Relaxed point defects in Hf2InN (P63/mmc)

Each is one defect in a periodic cell, named by the atoms that it adds and removes. Nearby atoms may have rearranged, and its site needn't be the most stable one. Unless it was free, the lattice is the bulk crystal's, which may come from another functional.

One interstitial He atom (HeHf36In18N18), relaxed in LDA with the lattice free:
73
Lattice="4.7832 8.2847 0 4.7832 -8.2847 0 0 0 -14.5755" pbc="T T T"
N 4.782 -2.776 -14.552
N 3.189 -0.017 -14.552
N 6.379 -0.015 -14.555
N 1.596 2.747 -14.572
N 4.786 2.749 -14.552
N 7.972 2.749 -14.552
N 3.193 5.509 -14.552
N 6.379 5.508 -14.562
N 4.786 8.267 -14.552
Hf 4.791 -4.621 -13.321
Hf 3.191 -1.856 -13.337
Hf 6.379 -1.853 -13.326
Hf 1.596 0.913 -13.321
Hf 4.787 0.904 -13.326
Hf 7.971 0.904 -13.326
Hf 3.184 3.664 -13.321
Hf 6.379 3.666 -13.337
Hf 4.784 6.429 -13.337
In 4.787 -6.457 -10.921
In 3.192 -3.698 -10.928
In 6.379 -3.7 -10.921
In 1.596 -0.934 -10.928
In 4.788 -0.934 -10.925
In 7.97 -0.934 -10.925
In 3.188 1.828 -10.921
In 6.379 1.822 -10.925
In 4.783 4.587 -10.928
Hf 4.788 -4.619 -8.517
Hf 3.196 -1.853 -8.526
Hf 6.379 -1.85 -8.517
Hf 1.596 0.909 -8.517
Hf 4.79 0.903 -8.517
Hf 7.968 0.903 -8.517
Hf 3.187 3.665 -8.517
Hf 6.379 3.66 -8.526
Hf 4.779 6.432 -8.526
N 4.787 -2.777 -7.291
N 3.191 -0.012 -7.291
N 6.379 -0.015 -7.281
N 1.596 2.747 -7.288
N 4.783 2.745 -7.291
N 7.975 2.745 -7.291
N 3.188 5.508 -7.291
N 6.379 5.508 -7.325
N 4.784 8.272 -7.291
Hf 4.79 -6.455 -6.052
Hf 3.177 -3.689 -6.085
Hf 6.379 -3.703 -6.052
Hf 1.596 -0.951 -6.085
Hf 4.783 -0.936 -6.055
Hf 7.975 -0.936 -6.055
Hf 3.185 1.829 -6.052
Hf 6.379 1.828 -6.055
Hf 4.798 4.595 -6.085
In 4.666 -4.549 -3.702
In 1.596 0.768 -3.702
In 3.309 3.736 -3.702
In 3.187 -1.858 -3.639
In 6.379 -1.846 -3.642
In 4.794 0.9 -3.642
In 7.965 0.9 -3.642
In 6.379 3.671 -3.639
In 4.788 6.427 -3.639
He 1.596 2.747 -2.238
Hf 4.738 -6.485 -1.209
Hf 3.196 -3.7 -1.213
Hf 6.379 -3.644 -1.209
Hf 1.596 -0.929 -1.213
Hf 4.79 -0.932 -1.22
Hf 7.968 -0.932 -1.22
Hf 3.237 1.799 -1.209
Hf 6.379 1.82 -1.22
Hf 4.779 4.585 -1.213
